Relaxed surfaces of LaScB2O6 (P-1)

Miller indices refer to the conventional cell with roughly a = 5.0 Å, b = 6.2 Å, c = 7.8 Å, alpha = 73.6°, beta = 89.2°, gamma = 87.2°. A slab's termination, or an adsorbate's site, needn't be the most stable one. Unless it was free, the lattice is the bulk crystal's, which may come from another functional.

A (112) slab (16 B, 8 La, 48 O and 8 Sc atoms), relaxed in r2SCAN:
80
Lattice="7.8319 0 0 0.0262 9.9348 0 0 0 26.7985" pbc="T T F"
O 1.753 2.219 7.96
O 5.337 8.185 8.139
O 1.386 6.38 8.194
O 4.989 3.378 8.494
B 0.58 2.408 8.627
O 4.837 0.956 8.733
La 2.597 4.551 8.757
O 4.626 5.998 8.826
O 0.491 8.537 8.78
O 0.148 3.682 8.92
B 0.503 7.134 8.871
B 4.551 7.377 8.892
Sc 6.495 9.591 8.866
La 2.416 0.107 9.088
B 4.533 2.244 9.091
O 7.8 1.304 9.22
Sc 6.279 4.79 9.263
O 7.39 6.536 9.741
O 3.647 7.954 9.794
O 3.539 2.393 10.062
O 6.387 9.441 10.881
O 6.073 3.901 11.109
O 2.331 5.401 11.059
O 1.971 0.588 11.409
La 7.397 1.928 11.694
Sc 3.391 7.096 11.674
O 5.14 5.927 11.821
B 5.335 9.687 11.751
O 1.527 3.316 11.89
B 5.172 4.558 11.93
B 1.515 4.697 11.912
O 1.633 8.205 11.869
O 5.053 1.033 12.131
Sc 3.3 2.199 12.092
La 7.159 7.267 12.069
B 1.39 9.517 12.146
O 4.737 8.625 12.361
O 4.347 3.873 12.783
O 0.665 5.34 12.782
O 0.389 9.874 13.01
O 3.24 6.778 13.788
O 2.938 1.377 14.016
O 7.088 2.844 14.015
O 6.724 8.027 14.437
Sc 0.303 4.518 14.707
O 6.382 5.684 14.667
B 2.239 7.135 14.653
La 4.302 9.385 14.729
B 2.088 2.02 14.886
B 6.263 2.159 14.869
O 2.076 3.401 14.908
O 1.997 8.447 14.93
O 6.295 0.79 14.978
B 6.126 6.965 15.048
La 4.038 4.789 15.104
Sc 0.239 9.556 15.125
O 1.632 6.129 15.389
O 1.272 1.316 15.74
O 5.362 2.816 15.69
O 5.074 7.211 15.918
O 0.064 4.324 16.737
O 7.815 8.698 17.005
O 4.045 0.181 17.058
Sc 5.156 1.927 17.535
O 3.635 5.413 17.579
B 6.902 4.473 17.708
La 1.187 6.61 17.71
O 3.455 3.035 17.878
Sc 4.966 7.061 17.932
B 6.91 9.274 17.907
B 3.127 9.518 17.927
O 6.809 0.72 17.972
La 1.006 2.166 18.041
O 3.139 8.115 18.019
O 6.598 5.761 18.066
B 3.023 4.309 18.172
O 6.446 3.339 18.304
O 2.217 0.337 18.605
O 6.124 8.467 18.659
O 1.85 4.498 18.839

A (001) slab (8 B, 4 La, 24 O and 4 Sc atoms), relaxed in r2SCAN:
40
Lattice="5.0083 0 0 0.1774 6.1645 0 0 0 30.6168" pbc="T T F"
O 2.555 3.289 8.101
B 3.859 3.227 8.415
O 4.703 4.339 8.517
O 4.476 2.04 8.837
Sc 1.175 3.115 9.461
La 4.083 6.154 9.9
O 1.757 1.197 10.266
O 2.628 4.153 10.755
O 4.976 3.886 11.174
B 1.485 0.747 11.54
B 3.665 3.628 11.499
O 0.181 0.536 11.919
O 2.492 0.299 12.35
O 3.363 3.005 12.678
La 1.344 4.379 13.176
Sc 3.952 1.228 13.563
O 0.707 2.213 14.194
O 4.498 5.47 14.317
B 1.434 1.684 15.239
O 2.812 1.711 15.243
O 2.439 4.881 15.374
B 3.817 4.908 15.378
O 0.753 1.122 16.3
O 4.543 4.379 16.422
Sc 1.298 5.364 17.054
La 3.907 2.213 17.44
O 1.888 3.587 17.939
O 2.582 0.128 18.267
O 5.07 6.056 18.698
B 1.586 2.964 19.118
B 3.766 5.845 19.077
O 0.275 2.706 19.442
O 2.623 2.439 19.862
O 3.494 5.395 20.351
La 1.168 0.438 20.717
Sc 4.076 3.477 21.156
O 0.775 4.551 21.78
O 0.548 2.253 22.099
B 1.392 3.365 22.201
O 2.696 3.302 22.516

A (010) slab (8 B, 4 La, 24 O and 4 Sc atoms), relaxed in r2SCAN:
40
Lattice="5.0083 0 0 -0.0808 7.8569 0 0 0 26.2708" pbc="T T F"
O 0.881 1.623 7.985
O 2.602 5.967 8.075
O 2.888 2.821 8.522
O 0.21 6.231 8.474
La 3.948 0.491 8.601
B 1.493 2.669 8.594
Sc 3.959 4.59 8.788
B 1.532 6.467 8.765
O 0.753 3.585 9.362
O 1.834 7.373 9.772
O 3.447 4.824 10.716
O 4.551 0.817 10.89
O 2.458 1.727 11.638
B 3.735 5.835 11.611
B 3.834 1.684 11.69
Sc 1.257 7.806 11.671
La 1.304 3.941 11.756
O 0.03 6.08 11.941
O 2.739 6.439 12.322
O 4.533 2.514 12.532
O 0.927 0.171 13.739
O 2.64 4.103 13.949
O 0.34 4.462 14.33
La 4.075 6.601 14.514
B 1.626 1.001 14.581
O 3.001 0.958 14.633
Sc 4.122 2.736 14.599
B 1.644 4.707 14.66
O 0.909 1.868 15.381
O 1.931 5.718 15.554
O 3.545 3.169 16.499
O 4.625 6.957 16.909
B 3.847 4.075 17.506
Sc 1.419 5.952 17.483
B 3.967 0.016 17.677
La 1.511 2.194 17.669
O 2.491 7.721 17.749
O 0.161 4.311 17.797
O 2.777 4.575 18.195
O 4.578 1.062 18.286

A (-112) slab (16 B, 8 La, 48 O and 8 Sc atoms), relaxed in r2SCAN:
80
Lattice="8.0556 0 0 0.126 9.8362 0 0 0 26.2987" pbc="T T F"
O 3.522 8.587 7.939
O 3.545 2.883 7.992
O 7.698 4.555 8.088
O 7.83 9.662 8.147
O 8.095 7.241 8.395
B 4.498 3.657 8.55
O 4.56 5.051 8.453
B 0.302 8.548 8.714
B 4.664 8.737 8.668
La 2.469 1.027 8.801
Sc 6.495 5.943 8.839
La 2.528 6.499 8.762
Sc 6.669 1.367 8.888
O 0.414 2.43 8.855
B 0.479 3.821 8.852
O 4.934 0.184 9.034
O 5.504 3.051 9.339
O 5.289 7.661 9.272
O 1.335 8.736 9.641
O 1.413 4.459 9.684
O 6.765 5.497 10.814
O 6.838 1.025 10.879
O 2.76 2.159 11.019
O 2.839 6.901 11.04
O 3.275 9.682 11.332
La 5.623 8.821 11.54
Sc 1.725 3.888 11.642
B 7.689 6.166 11.601
O 7.724 7.542 11.599
B 3.393 1.151 11.689
B 7.893 1.353 11.714
La 5.658 3.416 11.718
Sc 1.568 8.473 11.685
O 3.638 4.807 11.791
B 3.707 6.176 11.837
O 8.088 2.676 12
O 0.529 0.383 12.365
O 0.525 5.466 12.381
O 4.431 1.411 12.548
O 4.615 6.84 12.62
O 1.959 7.916 13.678
O 2.017 3.508 13.751
O 5.919 4.536 13.934
O 6.049 9.289 13.917
O 6.415 2.243 14.299
O 2.81 0.113 14.507
B 2.867 8.58 14.462
La 0.79 1.504 14.581
B 6.61 3.566 14.585
B 3.055 3.768 14.61
Sc 5.006 6.283 14.614
Sc 4.723 1.031 14.657
O 6.906 7.213 14.7
B 6.94 8.589 14.697
La 0.951 5.934 14.759
O 3.299 5.074 14.967
O 3.688 2.76 15.28
O 3.735 7.854 15.259
O 7.666 3.894 15.419
O 7.865 9.258 15.485
O 5.035 0.461 16.615
O 5.239 6.019 16.658
O 0.944 1.868 16.96
O 1.285 7.095 17.027
O 1.514 4.736 17.265
B 5.969 1.098 17.446
O 6.034 2.489 17.444
Sc 7.835 3.552 17.411
La 3.979 3.892 17.498
La 4.046 8.256 17.536
Sc 8.134 8.812 17.459
B 1.91 6.019 17.63
B 6.272 6.208 17.585
B 1.95 1.262 17.749
O 2.014 9.704 17.846
O 6.534 7.515 17.903
O 6.806 0.364 18.211
O 6.8 5.093 18.151
O 2.903 2.036 18.306
O 3.052 6.168 18.36

A (112) slab (24 B, 12 La, 72 O and 12 Sc atoms), relaxed in r2SCAN with the first 40 atoms held:
120
Lattice="7.8319 0 0 0.0262 9.9348 0 0 0 32.7847" pbc="T T F"
O 3.263 6.836 13.806
O 2.962 1.348 14.019
O 7.069 2.865 14.059
O 6.732 7.989 14.439
Sc 0.333 4.524 14.702
B 2.229 7.13 14.665
La 4.304 9.321 14.736
O 6.413 5.656 14.812
O 6.263 0.781 14.907
B 2.103 1.991 14.883
B 6.243 2.16 14.908
O 2.083 3.371 14.885
O 1.958 8.43 14.98
La 4.068 4.766 15.055
B 6.143 6.957 15.127
Sc 0.207 9.562 15.089
O 1.64 6.098 15.353
O 1.277 1.286 15.732
O 5.384 2.803 15.773
O 5.109 7.251 15.985
O 0.174 4.271 16.799
O 7.73 8.718 17.012
O 3.98 0.3 17.052
O 3.643 5.424 17.432
Sc 5.076 1.959 17.695
B 6.972 4.565 17.658
La 1.215 6.756 17.729
O 3.324 3.091 17.805
O 6.826 0.806 17.878
O 3.199 8.15 17.9
B 6.872 9.361 17.877
B 3.18 9.53 17.901
La 0.979 2.2 18.048
O 6.701 5.865 17.973
B 3.054 4.391 18.12
Sc 4.949 6.997 18.083
O 6.383 3.533 18.346
O 6.045 8.656 18.726
O 2.295 0.238 18.766
O 2.02 4.685 18.978
O 1.75 2.217 7.951
O 5.337 8.2 8.143
O 1.402 6.403 8.195
O 4.983 3.394 8.49
B 0.579 2.421 8.619
O 4.836 0.972 8.735
La 2.6 4.563 8.761
O 4.629 6.014 8.842
O 0.492 8.555 8.774
O 0.154 3.704 8.885
B 0.509 7.152 8.867
B 4.555 7.395 8.901
Sc 6.497 9.612 8.861
La 2.417 0.123 9.083
B 4.527 2.26 9.09
O 7.794 1.331 9.231
Sc 6.289 4.802 9.24
O 7.395 6.549 9.731
O 3.655 7.972 9.806
O 3.526 2.41 10.053
O 6.398 9.439 10.873
O 6.089 3.929 11.089
O 2.333 5.414 11.071
O 1.962 0.595 11.404
La 7.38 1.942 11.722
Sc 3.4 7.107 11.683
B 5.336 9.7 11.727
O 1.518 3.324 11.882
B 5.183 4.564 11.919
B 1.507 4.704 11.909
O 5.148 5.936 11.865
O 1.642 8.209 11.87
O 5.045 1.053 12.063
Sc 3.288 2.192 12.089
La 7.163 7.288 12.063
B 1.393 9.52 12.138
O 4.745 8.646 12.36
O 4.357 3.856 12.753
O 0.648 5.341 12.777
O 0.385 9.866 13.002
O 4.897 1.655 19.782
O 4.635 6.18 20.007
O 0.925 7.666 20.032
O 0.538 2.875 20.425
B 3.89 2.002 20.646
O 0.212 0.533 20.722
La 5.951 4.233 20.722
Sc 1.995 9.329 20.696
O 3.641 3.312 20.915
O 0.135 5.585 20.92
B 3.776 6.817 20.875
B 0.1 6.957 20.866
O 3.764 8.198 20.902
B 7.779 1.822 21.058
Sc 1.882 4.414 21.102
La 5.735 9.579 21.063
O 3.295 0.992 21.38
O 2.95 6.108 21.714
O 7.026 7.592 21.695
O 6.717 2.082 21.912
O 1.756 9.111 22.731
O 1.628 3.549 22.979
O 5.72 4.973 23.054
Sc 6.825 6.719 23.545
O 5.295 0.256 23.553
La 2.839 1.464 23.702
B 0.756 9.262 23.695
Sc 6.617 1.91 23.924
B 0.728 4.127 23.884
B 4.773 4.369 23.918
O 0.654 5.507 23.943
O 5.128 7.818 23.9
O 4.791 2.966 24.011
La 2.683 6.958 24.024
O 0.42 0.615 24.05
B 4.703 9.101 24.166
O 0.3 8.128 24.295
O 7.778 3.321 24.642
O 3.881 5.118 24.589
O 3.533 9.304 24.833
